Relaxed structures from a DFT study of these cases:
- MoO2Cl2 adsorbed on a full inhibitor layer of 1,2,4-triazole (bound by triazole + OH* → C2H2N3* + H2O; 3.4 per nm²) on amorphous SiO2 with 4.1 OH per nm²
- the reaction [C2H2N3]* + MoO2Cl2 → Cl* + [C2H2N3]MoO2Cl at a full inhibitor layer of 1,2,4-triazole (bound by triazole + OH* → C2H2N3* + H2O; 3.4 per nm²) on amorphous SiO2 with 4.1 OH per nm²
- the reaction O-H* + MoO2Cl2 → O-MoO2Cl* + HCl at a full inhibitor layer of 1,2,4-triazole (bound by triazole + OH* → C2H2N3* + H2O; 3.4 per nm²) on amorphous SiO2 with 4.1 OH per nm²
- MoO2Cl2 adsorbed on a full inhibitor layer of 1,2,4-triazole (bound by triazole + OH* → C2H2N3* + H2O; 3.4 per nm²), less one molecule per cell, on amorphous SiO2 with 4.1 OH per nm²
- the reaction O-H* + MoO2Cl2 → O-MoO2Cl* + HCl at a full inhibitor layer of 1,2,4-triazole (bound by triazole + OH* → C2H2N3* + H2O; 3.4 per nm²), less one molecule per cell, on amorphous SiO2 with 4.1 OH per nm²
- the reaction [C2H2N3]* + MoO2Cl2 → Cl* + [C2H2N3]MoO2Cl at a full inhibitor layer of 1,2,4-triazole (bound by triazole + OH* → C2H2N3* + H2O; 3.4 per nm²), less one molecule per cell, on amorphous SiO2 with 4.1 OH per nm²

They can include metastable forms and reference structures, such as a clean host or a free molecule. Learned potentials proposed many of the starting structures, and made any amorphous part.

A slab (C10Cl2H17MoN15O57Si29), relaxed in r2SCAN+rVV10 with the first 34 atoms held:
131
Lattice="12.0481 0 0 -0.1842 12.0409 0 0 0 27.5" pbc="T T F"
H 6.495 8.504 6
H 1.397 2.37 6.221
H 5.891 4.253 6.189
H 11.44 11.547 6.235
O 0.269 11.591 6.618
O 0.771 2.226 6.933
O 8.161 3.645 7.092
H 10.633 4.226 7.212
Si 6.606 3.958 7.436
Si 6.571 8.685 7.449
Si 0.771 0.764 7.654
O 7.192 10.182 7.743
H 2.94 4.14 7.884
Si 9.444 3.98 8.027
O 5.941 2.668 8.148
O 7.549 7.546 8.092
O 5.076 8.57 8.086
O 2.237 0.405 8.21
O 6.488 5.182 8.481
O 9.145 0.083 8.704
O 11.695 0.874 8.784
O 9.067 5.368 8.81
O 3.884 10.753 8.875
O 9.703 2.679 8.951
Si 7.654 6.183 8.968
Si 7.948 10.878 9
Si 3.326 0.06 9.347
Si 10.2 1.178 9.301
Si 4.285 9.267 9.312
O 8.806 9.659 9.647
O 2.968 8.441 9.835
O 6.863 11.426 10.101
O 5.329 9.28 10.562
O 2.308 11.819 10.685
Si 3.005 4.307 9.334
O 2.999 5.9 9.49
O 4.471 1.165 9.661
Si 5.354 2.521 9.656
O 4.374 3.75 9.984
O 1.796 3.615 10.163
O 7.299 6.465 10.508
Si 2.851 7.035 10.599
O 6.544 2.646 10.758
O 10.333 1.094 10.905
Si 9.222 9.474 11.202
O 1.414 6.82 11.331
O 10.716 9.987 11.441
O 11.732 3.285 11.551
O 4.135 7.049 11.602
Si 1.299 3.329 11.681
O 9.025 7.966 11.732
Si 7.125 11.484 11.716
O 9.051 3.172 11.756
Si 10.463 2.364 11.918
Si 7.695 7.059 11.942
Si 4.993 8.402 11.934
Si 7.597 2.476 11.97
Si 1.995 0.304 12.128
O 7.895 0.89 12.078
O 8.217 10.374 12.083
O 1.968 1.939 12.213
O 0.303 11.846 12.312
O 6.442 7.943 12.516
O 1.681 4.591 12.666
Si 1.163 6.136 12.786
Si 11.419 10.623 12.753
O 5.942 11.219 12.8
O 8.094 5.873 12.949
O 4.035 9.255 12.918
O 2.742 11.613 13.228
O 0.26 9.393 13.309
O 10.768 1.821 13.404
O 7.061 2.905 13.439
O 11.689 6.132 13.392
O 10.281 11.255 13.743
O 1.901 7.192 13.795
Si 3.359 10.305 13.963
H 7.701 8.822 14.316
Si 10.218 0.685 14.4
Si 1.128 8.534 14.371
Si 5.888 11.443 14.427
Si 8.558 5.574 14.458
O 9.138 4.097 14.648
O 6.129 0.955 14.78
O 8.726 1.152 14.79
Si 7.358 2.012 14.777
N 5.87 5.755 14.768
Si 11.273 6.57 14.921
O 2.281 9.522 14.89
O 4.509 10.83 14.948
O 9.668 6.646 14.978
C 7.798 9.441 15.193
N 7.189 10.646 15.289
H 9.861 3.994 15.354
N 7.091 5.941 15.386
H 3.958 6.331 15.431
O 0.006 7.916 15.38
C 5.021 6.291 15.605
N 0.31 0.08 15.879
N 11.081 0.594 15.904
N 11.838 5.397 16.089
N 7.121 2.853 16.284
N 11.213 4.192 16.297
N 8.492 9.169 16.276
H 4.986 3.021 16.384
N 7.492 11.178 16.523
C 6.898 6.568 16.557
N 5.608 6.806 16.722
C 5.938 3.189 16.865
C 0.811 5.493 16.981
H 1.461 6.355 17.043
C 8.265 10.26 17.057
C 10.658 0.63 17.192
N 8.132 3.162 17.16
H 7.687 6.859 17.229
C 0.378 11.916 17.157
C 11.899 3.662 17.293
O 3.174 7.555 17.382
O 5.224 9.412 17.392
H 9.681 1.001 17.464
H 1.324 11.518 17.491
H 11.648 2.706 17.721
N 0.877 4.423 17.739
N 11.596 0.197 18.005
H 8.687 10.376 18.044
N 6.125 3.714 18.051
C 7.478 3.668 18.187
Mo 4.53 8.134 18.237
H 7.993 4.012 19.071
Cl 5.952 6.96 19.642
Cl 3.514 9.177 19.99

A slab (C10Cl2H17MoN15O57Si29), relaxed in r2SCAN+rVV10 with the first 34 atoms held:
131
Lattice="12.0481 0 0 -0.1842 12.0409 0 0 0 27.5" pbc="T T F"
H 6.495 8.504 6
H 1.397 2.37 6.221
H 5.891 4.253 6.189
H 11.44 11.547 6.235
O 0.269 11.591 6.618
O 0.771 2.226 6.933
O 8.161 3.645 7.092
H 10.633 4.226 7.212
Si 6.606 3.958 7.436
Si 6.571 8.685 7.449
Si 0.771 0.764 7.654
O 7.192 10.182 7.743
H 2.94 4.14 7.884
Si 9.444 3.98 8.027
O 5.941 2.668 8.148
O 7.549 7.546 8.092
O 5.076 8.57 8.086
O 2.237 0.405 8.21
O 6.488 5.182 8.481
O 9.145 0.083 8.704
O 11.695 0.874 8.784
O 9.067 5.368 8.81
O 3.884 10.753 8.875
O 9.703 2.679 8.951
Si 7.654 6.183 8.968
Si 7.948 10.878 9
Si 3.326 0.06 9.347
Si 10.2 1.178 9.301
Si 4.285 9.267 9.312
O 8.806 9.659 9.647
O 2.968 8.441 9.835
O 6.863 11.426 10.101
O 5.329 9.28 10.562
O 2.308 11.819 10.685
Si 3.009 4.308 9.333
O 3.027 5.903 9.469
Si 5.35 2.516 9.649
O 4.471 1.161 9.66
O 4.371 3.741 9.989
O 1.795 3.636 10.172
O 7.334 6.455 10.523
Si 2.867 7.028 10.585
O 6.555 2.631 10.727
O 10.329 1.096 10.91
Si 9.234 9.481 11.199
O 1.42 6.802 11.292
O 10.718 10.026 11.444
O 11.737 3.27 11.566
O 4.148 7.041 11.591
O 9.042 3.175 11.745
Si 1.305 3.335 11.689
O 9.039 7.978 11.745
Si 7.123 11.478 11.71
Si 10.453 2.368 11.921
Si 4.998 8.399 11.935
Si 7.589 2.476 11.951
Si 7.709 7.064 11.963
Si 2.008 0.308 12.134
O 7.875 0.887 12.104
O 8.229 10.384 12.073
O 1.988 1.946 12.214
O 0.31 11.873 12.352
O 6.452 7.956 12.511
O 1.674 4.601 12.676
Si 1.162 6.152 12.757
Si 11.384 10.673 12.773
O 5.934 11.159 12.766
O 4.013 9.243 12.902
O 8.111 5.908 13.009
O 2.762 11.617 13.232
O 10.702 1.865 13.433
O 7.015 2.934 13.392
O 11.682 6.16 13.353
O 0.185 9.427 13.358
O 1.882 7.237 13.748
O 10.219 11.329 13.714
Si 3.364 10.293 13.96
H 8.219 9.088 14.149
Si 10.141 0.73 14.428
Si 1.101 8.558 14.361
Si 5.9 11.387 14.391
Si 8.52 5.622 14.542
O 6.117 0.913 14.671
Si 7.266 2.051 14.741
O 8.989 4.09 14.754
O 8.67 1.25 14.869
Si 11.329 6.543 14.91
O 2.266 9.532 14.882
O 4.534 10.771 14.95
N 5.874 6.032 14.996
O 9.741 6.572 15.06
C 8.118 9.62 15.079
H 9.839 3.933 15.227
N 7.217 10.619 15.246
O 0.04 7.887 15.403
N 7.157 6.152 15.487
H 4.603 2.646 15.757
H 4.1 6.811 15.778
N 10.974 0.571 15.94
N 11.648 3.998 15.893
N 0.003 5.312 15.941
C 5.171 6.718 15.872
N -0.103 11.857 15.968
N 6.694 2.922 16.149
N 8.823 9.428 16.169
C 5.372 3.026 16.408
C 0.553 3.363 16.545
N 7.335 11.086 16.54
C 1.17 5.374 16.619
C 7.11 6.902 16.621
H 0.562 2.299 16.705
H 1.693 6.292 16.831
N 5.884 7.278 16.888
N 1.543 4.173 17.008
C 8.299 10.342 17.034
C 10.587 0.803 17.225
N 7.393 3.461 17.202
H 7.994 7.156 17.182
C 0.112 11.709 17.259
H 9.7 1.369 17.471
N 5.174 3.609 17.567
H 0.964 11.163 17.632
Cl 2.981 1.52 17.811
C 6.441 3.856 18.018
N 11.424 0.256 18.072
H 8.643 10.46 18.05
Cl 3.462 5.852 18.835
Mo 3.126 3.554 18.98
H 6.642 4.32 18.97
O 1.632 3.506 19.753
O 4.228 3.162 20.184

A slab (C10Cl2H17MoN15O57Si29), relaxed in r2SCAN+rVV10 with the first 34 atoms held:
131
Lattice="12.0481 0 0 -0.1842 12.0409 0 0 0 27.5" pbc="T T F"
H 6.495 8.504 6
H 1.397 2.37 6.221
H 5.891 4.253 6.189
H 11.44 11.547 6.235
O 0.269 11.591 6.618
O 0.771 2.226 6.933
O 8.161 3.645 7.092
H 10.633 4.226 7.212
Si 6.606 3.958 7.436
Si 6.571 8.685 7.449
Si 0.771 0.764 7.654
O 7.192 10.182 7.743
H 2.94 4.14 7.884
Si 9.444 3.98 8.027
O 5.941 2.668 8.148
O 7.549 7.546 8.092
O 5.076 8.57 8.086
O 2.237 0.405 8.21
O 6.488 5.182 8.481
O 9.145 0.083 8.704
O 11.695 0.874 8.784
O 9.067 5.368 8.81
O 3.884 10.753 8.875
O 9.703 2.679 8.951
Si 7.654 6.183 8.968
Si 7.948 10.878 9
Si 3.326 0.06 9.347
Si 10.2 1.178 9.301
Si 4.285 9.267 9.312
O 8.806 9.659 9.647
O 2.968 8.441 9.835
O 6.863 11.426 10.101
O 5.329 9.28 10.562
O 2.308 11.819 10.685
Si 3.005 4.304 9.335
O 3.015 5.899 9.478
O 4.472 1.162 9.661
Si 5.354 2.518 9.656
O 4.372 3.744 9.986
O 1.794 3.624 10.172
O 7.307 6.459 10.512
Si 2.861 7.03 10.588
O 6.542 2.64 10.758
O 10.331 1.085 10.904
Si 9.224 9.476 11.201
O 1.418 6.819 11.303
O 10.719 9.989 11.44
O 11.724 3.274 11.558
O 4.141 7.045 11.597
Si 1.29 3.331 11.688
O 9.03 7.967 11.727
Si 7.122 11.48 11.717
O 9.046 3.162 11.753
Si 10.455 2.351 11.921
Si 7.705 7.059 11.944
Si 4.997 8.399 11.933
Si 7.591 2.47 11.973
Si 1.993 0.301 12.129
O 7.893 0.885 12.082
O 8.213 10.368 12.081
O 1.96 1.938 12.219
O 0.302 11.84 12.327
O 6.445 7.937 12.514
O 1.655 4.601 12.669
Si 1.15 6.153 12.758
Si 11.413 10.617 12.76
O 5.94 11.22 12.804
O 4.038 9.251 12.917
O 8.123 5.89 12.962
O 2.739 11.607 13.229
O 11.663 6.203 13.325
O 0.245 9.386 13.326
O 10.754 1.796 13.404
O 7.05 2.899 13.44
O 10.26 11.237 13.739
O 1.894 7.197 13.776
Si 3.36 10.298 13.963
H 7.668 8.805 14.322
Si 10.195 0.661 14.401
Si 1.125 8.53 14.378
Si 5.886 11.442 14.432
Si 8.6 5.536 14.454
O 9.17 4.047 14.575
O 6.122 0.953 14.794
O 8.715 1.153 14.791
Si 7.348 2.012 14.783
N 5.911 5.716 14.798
Si 11.313 6.551 14.896
O 2.285 9.512 14.893
O 4.506 10.827 14.949
H 10.068 3.898 14.997
O 9.715 6.571 15.034
C 7.793 9.434 15.188
N 7.189 10.641 15.289
N 7.143 5.885 15.397
O 0.022 7.892 15.402
H 4.018 6.31 15.493
N 11.707 3.97 15.556
C 5.084 6.266 15.646
N 11.068 0.56 15.9
H 0.767 2.214 15.905
N -0.013 5.273 15.855
N 0.032 11.914 15.899
C 0.699 3.286 15.997
N 7.127 2.868 16.284
N 8.519 9.172 16.251
H 4.988 3.03 16.418
C 1.21 5.264 16.451
N 7.528 11.186 16.509
N 1.676 4.039 16.556
C 6.978 6.522 16.567
H 1.705 6.162 16.795
N 5.696 6.779 16.752
C 5.949 3.2 16.881
C 8.318 10.274 17.028
N 8.149 3.189 17.144
C 10.785 0.929 17.176
H 7.782 6.808 17.224
C 0.371 11.93 17.174
H 9.897 1.492 17.428
O 5.209 9.385 17.365
H 1.282 11.465 17.521
O 3.27 7.426 17.554
N 11.727 0.524 17.998
H 8.768 10.402 18.001
N 6.152 3.734 18.061
C 7.507 3.696 18.177
Mo 4.651 8.097 18.292
H 8.034 4.048 19.052
Cl 6.232 7.046 19.635
Cl 3.712 9.137 20.09

A slab (C10Cl2H17MoN15O57Si29), relaxed in r2SCAN+rVV10 with the first 34 atoms held:
131
Lattice="12.0481 0 0 -0.1842 12.0409 0 0 0 27.5" pbc="T T F"
H 6.495 8.504 6
H 1.397 2.37 6.221
H 5.891 4.253 6.189
H 11.44 11.547 6.235
O 0.269 11.591 6.618
O 0.771 2.226 6.933
O 8.161 3.645 7.092
H 10.633 4.226 7.212
Si 6.606 3.958 7.436
Si 6.571 8.685 7.449
Si 0.771 0.764 7.654
O 7.192 10.182 7.743
H 2.94 4.14 7.884
Si 9.444 3.98 8.027
O 5.941 2.668 8.148
O 7.549 7.546 8.092
O 5.076 8.57 8.086
O 2.237 0.405 8.21
O 6.488 5.182 8.481
O 9.145 0.083 8.704
O 11.695 0.874 8.784
O 9.067 5.368 8.81
O 3.884 10.753 8.875
O 9.703 2.679 8.951
Si 7.654 6.183 8.968
Si 7.948 10.878 9
Si 3.326 0.06 9.347
Si 10.2 1.178 9.301
Si 4.285 9.267 9.312
O 8.806 9.659 9.647
O 2.968 8.441 9.835
O 6.863 11.426 10.101
O 5.329 9.28 10.562
O 2.308 11.819 10.685
Si 3.006 4.309 9.328
O 3.042 5.903 9.451
O 4.474 1.16 9.66
Si 5.351 2.519 9.662
O 4.364 3.74 9.986
O 1.785 3.645 10.164
O 7.354 6.427 10.537
Si 2.863 7.025 10.568
O 6.506 2.645 10.808
O 10.287 1.085 10.91
O 1.39 6.813 11.218
Si 9.227 9.462 11.197
O 10.712 10.01 11.426
O 11.711 3.247 11.527
O 4.133 7.035 11.587
O 9.012 3.18 11.728
Si 1.275 3.345 11.674
Si 7.122 11.47 11.702
O 9.017 7.969 11.771
Si 10.419 2.37 11.903
Si 4.984 8.395 11.929
Si 7.569 2.489 12.015
Si 7.695 7.032 11.993
Si 1.984 0.323 12.12
O 8.254 10.405 12.066
O 7.817 0.888 12.15
O 1.976 1.965 12.212
O 0.268 11.922 12.28
O 6.442 7.961 12.494
O 1.586 4.637 12.644
Si 1.065 6.19 12.676
Si 11.374 10.707 12.729
O 5.917 11.052 12.703
O 3.974 9.232 12.886
O 8.043 5.889 13.09
O 11.562 6.277 13.19
O 2.697 11.6 13.234
O 0.205 9.498 13.328
O 10.633 1.892 13.424
O 7.155 2.966 13.524
O 1.801 7.248 13.683
O 10.219 11.352 13.693
Si 3.315 10.269 13.948
H 8.451 9.3 14.096
Si 1.052 8.565 14.33
Si 5.868 11.32 14.309
Si 10.15 0.741 14.431
O 6.115 0.861 14.464
Si 8.216 5.912 14.721
N 5.694 6.119 14.663
Si 7.248 1.958 14.798
Si 11.208 6.591 14.768
O 2.235 9.503 14.886
O 4.494 10.782 14.916
O 8.685 1.21 14.968
H 3.654 6.394 14.992
O 9.633 6.694 14.954
C 8.242 9.775 15.038
C 4.66 6.697 15.232
N 6.767 6.792 15.216
N 7.181 10.599 15.213
N 11.889 3.993 15.255
O -0.061 7.909 15.32
H 1.109 2.338 15.539
O 8.258 4.582 15.641
N 0.032 5.308 15.623
N 0.337 0.074 15.726
C 0.958 3.402 15.663
N 11.117 0.602 15.871
H 4.594 1.679 16.108
N 4.962 7.686 16.112
C 6.278 7.696 16.098
N 8.936 9.65 16.146
C 1.246 5.39 16.225
N 1.848 4.219 16.266
N 6.585 2.411 16.375
H 10.845 3.628 16.547
N 7.184 11.025 16.526
H 1.641 6.316 16.615
H 6.912 8.298 16.726
C 5.371 1.963 16.796
C 8.245 10.426 17.025
C 0.501 11.857 16.972
C 10.805 0.587 17.191
H 1.467 11.438 17.214
N 7.325 2.671 17.509
H 9.852 0.935 17.559
Mo 7.975 4.961 17.639
O 6.329 5.285 17.647
O 8.707 6.483 17.571
Cl 10.45 3.707 17.822
N 11.795 0.113 17.909
N 5.287 1.915 18.104
H 8.532 10.543 18.059
C 6.497 2.342 18.499
H 6.79 2.453 19.529
Cl 8.309 4.526 19.895

A slab (C10ClH16MoN15O57Si29), relaxed in r2SCAN+rVV10 with the first 34 atoms held:
129
Lattice="12.0481 0 0 -0.1842 12.0409 0 0 0 27.5" pbc="T T F"
H 6.495 8.504 6
H 1.397 2.37 6.221
H 5.891 4.253 6.189
H 11.44 11.547 6.235
O 0.269 11.591 6.618
O 0.771 2.226 6.933
O 8.161 3.645 7.092
H 10.633 4.226 7.212
Si 6.606 3.958 7.436
Si 6.571 8.685 7.449
Si 0.771 0.764 7.654
O 7.192 10.182 7.743
H 2.94 4.14 7.884
Si 9.444 3.98 8.027
O 5.941 2.668 8.148
O 7.549 7.546 8.092
O 5.076 8.57 8.086
O 2.237 0.405 8.21
O 6.488 5.182 8.481
O 9.145 0.083 8.704
O 11.695 0.874 8.784
O 9.067 5.368 8.81
O 3.884 10.753 8.875
O 9.703 2.679 8.951
Si 7.654 6.183 8.968
Si 7.948 10.878 9
Si 3.326 0.06 9.347
Si 10.2 1.178 9.301
Si 4.285 9.267 9.312
O 8.806 9.659 9.647
O 2.968 8.441 9.835
O 6.863 11.426 10.101
O 5.329 9.28 10.562
O 2.308 11.819 10.685
Si 3.002 4.306 9.332
O 3.016 5.9 9.469
O 4.476 1.162 9.664
Si 5.355 2.522 9.666
O 4.369 3.746 9.984
O 1.791 3.624 10.166
O 7.32 6.438 10.526
Si 2.862 7.028 10.584
O 6.51 2.657 10.819
O 10.286 1.074 10.906
Si 9.229 9.451 11.195
O 1.415 6.825 11.282
O 10.731 9.95 11.413
O 11.715 3.24 11.526
O 4.146 7.039 11.586
Si 1.278 3.332 11.679
Si 7.124 11.462 11.707
O 9.03 3.168 11.751
O 8.998 7.956 11.759
Si 10.436 2.349 11.909
Si 4.971 8.409 11.931
Si 7.581 2.484 12.02
Si 7.653 7.058 11.971
Si 1.985 0.314 12.121
O 7.812 0.884 12.144
O 8.267 10.407 12.066
O 1.969 1.95 12.218
O 0.278 11.879 12.258
O 6.433 8.005 12.498
O 1.609 4.611 12.651
Si 1.103 6.162 12.73
Si 11.431 10.63 12.704
O 5.934 11.071 12.741
O 3.956 9.246 12.878
O 7.919 5.898 13.075
O 11.598 6.263 13.224
O 2.698 11.605 13.245
O 0.308 9.43 13.254
O 10.682 1.816 13.404
O 7.191 2.93 13.551
O 10.288 11.248 13.694
O 1.849 7.185 13.768
Si 3.305 10.273 13.954
H 8.453 9.311 14.187
Si 1.091 8.53 14.342
Si 10.217 0.648 14.398
Si 5.86 11.323 14.35
O 6.093 0.866 14.568
Si 8.23 6.027 14.663
Si 7.323 1.882 14.788
Si 11.163 6.647 14.764
O 9.584 6.919 14.768
O 8.726 1.074 14.878
N 5.629 6.423 14.858
O 2.254 9.487 14.908
O 4.485 10.763 14.931
C 8.24 9.811 15.114
N 11.727 4.039 15.295
O -0.068 7.943 15.318
N 7.155 10.602 15.277
N 6.843 6.843 15.366
O 8.469 4.693 15.555
H 3.703 6.83 15.553
N 11.799 5.339 15.745
C 4.765 6.967 15.689
N 0.182 12 15.73
N 11.175 0.548 15.843
H 0.835 2.388 15.874
C 0.614 3.436 16.003
N 8.957 9.755 16.215
N 6.945 2.403 16.432
C 6.597 7.58 16.483
H 4.955 1.645 16.626
N 7.166 11.086 16.571
C 0.734 5.404 16.688
N 5.308 7.697 16.7
N 1.292 4.232 16.871
C 0.601 11.972 16.981
C 5.863 1.952 17.12
H 7.388 7.989 17.091
C 8.256 10.546 17.072
C 10.948 0.817 17.151
H 0.983 6.32 17.201
H 1.564 11.561 17.246
N 7.93 2.651 17.364
O 9.628 6.372 17.409
H 10.037 1.283 17.491
Mo 8.84 4.877 17.473
N 11.966 0.445 17.893
H 8.557 10.722 18.094
O 7.429 5.233 18.306
N 6.079 1.919 18.415
C 7.349 2.341 18.519
Cl 10.336 3.783 18.81
H 7.87 2.463 19.456

A slab (C10Cl2H17MoN15O57Si29), relaxed in r2SCAN+rVV10 with the first 34 atoms held:
131
Lattice="12.0481 0 0 -0.1842 12.0409 0 0 0 27.5" pbc="T T F"
H 6.495 8.504 6
H 1.397 2.37 6.221
H 5.891 4.253 6.189
H 11.44 11.547 6.235
O 0.269 11.591 6.618
O 0.771 2.226 6.933
O 8.161 3.645 7.092
H 10.633 4.226 7.212
Si 6.606 3.958 7.436
Si 6.571 8.685 7.449
Si 0.771 0.764 7.654
O 7.192 10.182 7.743
H 2.94 4.14 7.884
Si 9.444 3.98 8.027
O 5.941 2.668 8.148
O 7.549 7.546 8.092
O 5.076 8.57 8.086
O 2.237 0.405 8.21
O 6.488 5.182 8.481
O 9.145 0.083 8.704
O 11.695 0.874 8.784
O 9.067 5.368 8.81
O 3.884 10.753 8.875
O 9.703 2.679 8.951
Si 7.654 6.183 8.968
Si 7.948 10.878 9
Si 3.326 0.06 9.347
Si 10.2 1.178 9.301
Si 4.285 9.267 9.312
O 8.806 9.659 9.647
O 2.968 8.441 9.835
O 6.863 11.426 10.101
O 5.329 9.28 10.562
O 2.308 11.819 10.685
Si 2.99 4.295 9.327
O 2.941 5.883 9.517
O 4.47 1.167 9.664
Si 5.349 2.527 9.66
O 4.366 3.756 9.982
O 1.781 3.524 10.087
O 7.325 6.453 10.523
Si 2.834 7.037 10.614
O 6.527 2.656 10.78
O 10.329 1.104 10.909
Si 9.237 9.468 11.197
O 1.422 6.83 11.39
O 10.734 9.976 11.442
Si 1.309 3.308 11.624
O 11.734 3.289 11.555
O 4.144 7.045 11.59
O 9.019 7.968 11.749
Si 7.132 11.475 11.713
O 9.035 3.179 11.776
Si 10.454 2.38 11.916
Si 4.974 8.415 11.928
Si 7.581 2.476 11.994
Si 7.664 7.09 11.96
Si 2.016 0.299 12.135
O 7.875 0.889 12.087
O 8.261 10.402 12.073
O 1.961 1.929 12.207
O 0.333 11.819 12.339
O 1.784 4.568 12.541
O 6.435 8.014 12.483
Si 11.429 10.607 12.76
O 5.965 11.155 12.794
Si 1.29 6.091 12.852
O 3.978 9.271 12.87
O 7.943 5.947 13.059
O 2.787 11.651 13.247
O 0.236 9.365 13.34
O 10.741 1.843 13.411
O 7.059 2.879 13.48
O 11.862 5.978 13.549
O 1.997 7.244 13.777
O 10.306 11.265 13.753
Si 3.373 10.312 13.957
H 8.312 9.092 14.135
Si 10.208 0.692 14.397
Si 1.172 8.531 14.363
Si 5.932 11.34 14.425
Si 8.534 5.755 14.543
O 6.133 0.857 14.769
O 8.705 1.103 14.811
Si 7.314 1.952 14.803
O 9.069 4.26 14.768
O 9.758 6.795 14.815
O 2.278 9.567 14.896
H 1.355 2.773 14.978
Si 11.332 6.573 14.975
O 4.556 10.723 14.957
C 8.14 9.547 15.094
N 2.418 4.633 15.255
N 7.229 10.533 15.275
H 9.797 4.11 15.441
N 6.293 7.108 15.358
O 0.12 7.886 15.426
C 2.103 3.354 15.494
N 7.296 6.232 15.7
N 0.366 0.32 15.869
N 11.083 0.67 15.901
C 3.388 4.907 16.14
H 3.899 5.852 16.229
N 8.76 9.259 16.215
N 11.645 5.504 16.34
N 2.848 2.857 16.477
N 11.108 4.25 16.485
C 5.836 7.501 16.53
Cl 7.06 2.908 16.563
H 5.031 8.218 16.61
N 7.251 10.894 16.61
N 3.675 3.852 16.896
C 0.624 0.047 17.134
C 7.364 6.187 17.056
C 8.174 10.101 17.109
C 10.643 0.551 17.179
C 0.468 5.693 17.36
H 9.618 0.749 17.458
H 1.022 6.61 17.48
H 1.423 11.783 17.459
C 11.694 3.786 17.576
H 8.083 5.579 17.584
N 6.456 6.956 17.61
O 4.422 0.691 17.677
N 11.615 0.177 17.981
H 11.486 2.804 17.973
N 0.525 4.641 18.146
Mo 3.758 2.14 18.211
H 8.438 10.128 18.155
O 2.415 1.759 19.143
Cl 5.252 3.085 19.634

A slab (C8ClH15N12O55Si29), relaxed in r2SCAN+rVV10 with the first 34 atoms held:
120
Lattice="12.0481 0 0 -0.1842 12.0409 0 0 0 27.5" pbc="T T F"
H 6.495 8.504 6
H 1.397 2.37 6.221
H 5.891 4.253 6.189
H 11.44 11.547 6.235
O 0.269 11.591 6.618
O 0.771 2.226 6.933
O 8.161 3.645 7.092
H 10.633 4.226 7.212
Si 6.606 3.958 7.436
Si 6.571 8.685 7.449
Si 0.771 0.764 7.654
O 7.192 10.182 7.743
H 2.94 4.14 7.884
Si 9.444 3.98 8.027
O 5.941 2.668 8.148
O 7.549 7.546 8.092
O 5.076 8.57 8.086
O 2.237 0.405 8.21
O 6.488 5.182 8.481
O 9.145 0.083 8.704
O 11.695 0.874 8.784
O 9.067 5.368 8.81
O 3.884 10.753 8.875
O 9.703 2.679 8.951
Si 7.654 6.183 8.968
Si 7.948 10.878 9
Si 3.326 0.06 9.347
Si 10.2 1.178 9.301
Si 4.285 9.267 9.312
O 8.806 9.659 9.647
O 2.968 8.441 9.835
O 6.863 11.426 10.101
O 5.329 9.28 10.562
O 2.308 11.819 10.685
Si 2.999 4.304 9.333
O 2.995 5.898 9.481
O 4.472 1.164 9.661
Si 5.353 2.522 9.66
O 4.367 3.748 9.983
O 1.787 3.614 10.162
O 7.305 6.478 10.507
Si 2.857 7.031 10.592
O 6.529 2.649 10.778
O 10.329 1.095 10.907
Si 9.233 9.478 11.196
O 1.42 6.814 11.325
O 10.729 9.995 11.423
O 11.73 3.274 11.572
O 4.146 7.039 11.588
Si 1.3 3.324 11.682
O 9.027 7.977 11.741
Si 7.126 11.476 11.714
O 9.035 3.168 11.764
Si 10.448 2.364 11.924
Si 7.691 7.071 11.946
Si 4.993 8.398 11.93
Si 7.582 2.472 11.993
Si 2.012 0.306 12.133
O 7.879 0.885 12.082
O 8.243 10.391 12.078
O 1.98 1.939 12.213
O 0.318 11.85 12.323
O 6.443 7.962 12.517
O 1.69 4.585 12.663
Si 11.431 10.624 12.738
Si 1.18 6.13 12.78
O 5.955 11.172 12.801
O 4.008 9.247 12.892
O 8.084 5.887 12.951
O 2.764 11.617 13.236
O 0.267 9.384 13.284
O 10.727 1.816 13.414
O 11.709 6.129 13.393
O 7.061 2.873 13.477
O 10.302 11.242 13.745
O 1.918 7.193 13.782
Si 3.364 10.292 13.956
H 8.193 9.038 14.168
Si 1.137 8.531 14.343
Si 10.191 0.666 14.397
Si 5.905 11.37 14.429
Si 8.55 5.632 14.469
O 9.165 4.158 14.63
O 6.12 0.88 14.793
O 8.688 1.077 14.801
Si 7.317 1.966 14.813
N 5.895 5.776 14.942
Si 11.284 6.586 14.91
O 2.274 9.525 14.886
O 9.69 6.697 14.96
O 4.528 10.752 14.959
C 8.07 9.534 15.115
H 9.894 4.035 15.306
N 7.191 10.549 15.293
N 7.153 6.033 15.437
O 0.033 7.921 15.375
N 0.317 0.21 15.891
N 11.052 0.611 15.91
H 4.043 6.07 15.864
C 5.117 6.146 15.937
N 11.851 5.421 16.098
N 8.733 9.281 16.222
N 11.274 4.192 16.293
Cl 7.126 2.949 16.561
N 7.279 10.966 16.605
C 7.024 6.532 16.693
C 0.836 5.53 16.972
H 1.448 6.416 17.037
N 5.76 6.622 17.039
C 8.207 10.177 17.099
C 0.577 0.014 17.169
C 10.617 0.599 17.194
C -0.05 3.663 17.262
H 7.873 6.834 17.286
H 9.605 0.863 17.464
H 1.369 11.741 17.505
H 11.79 2.687 17.671
N 0.956 4.45 17.709
N 11.582 0.24 18.013
H 8.522 10.25 18.129
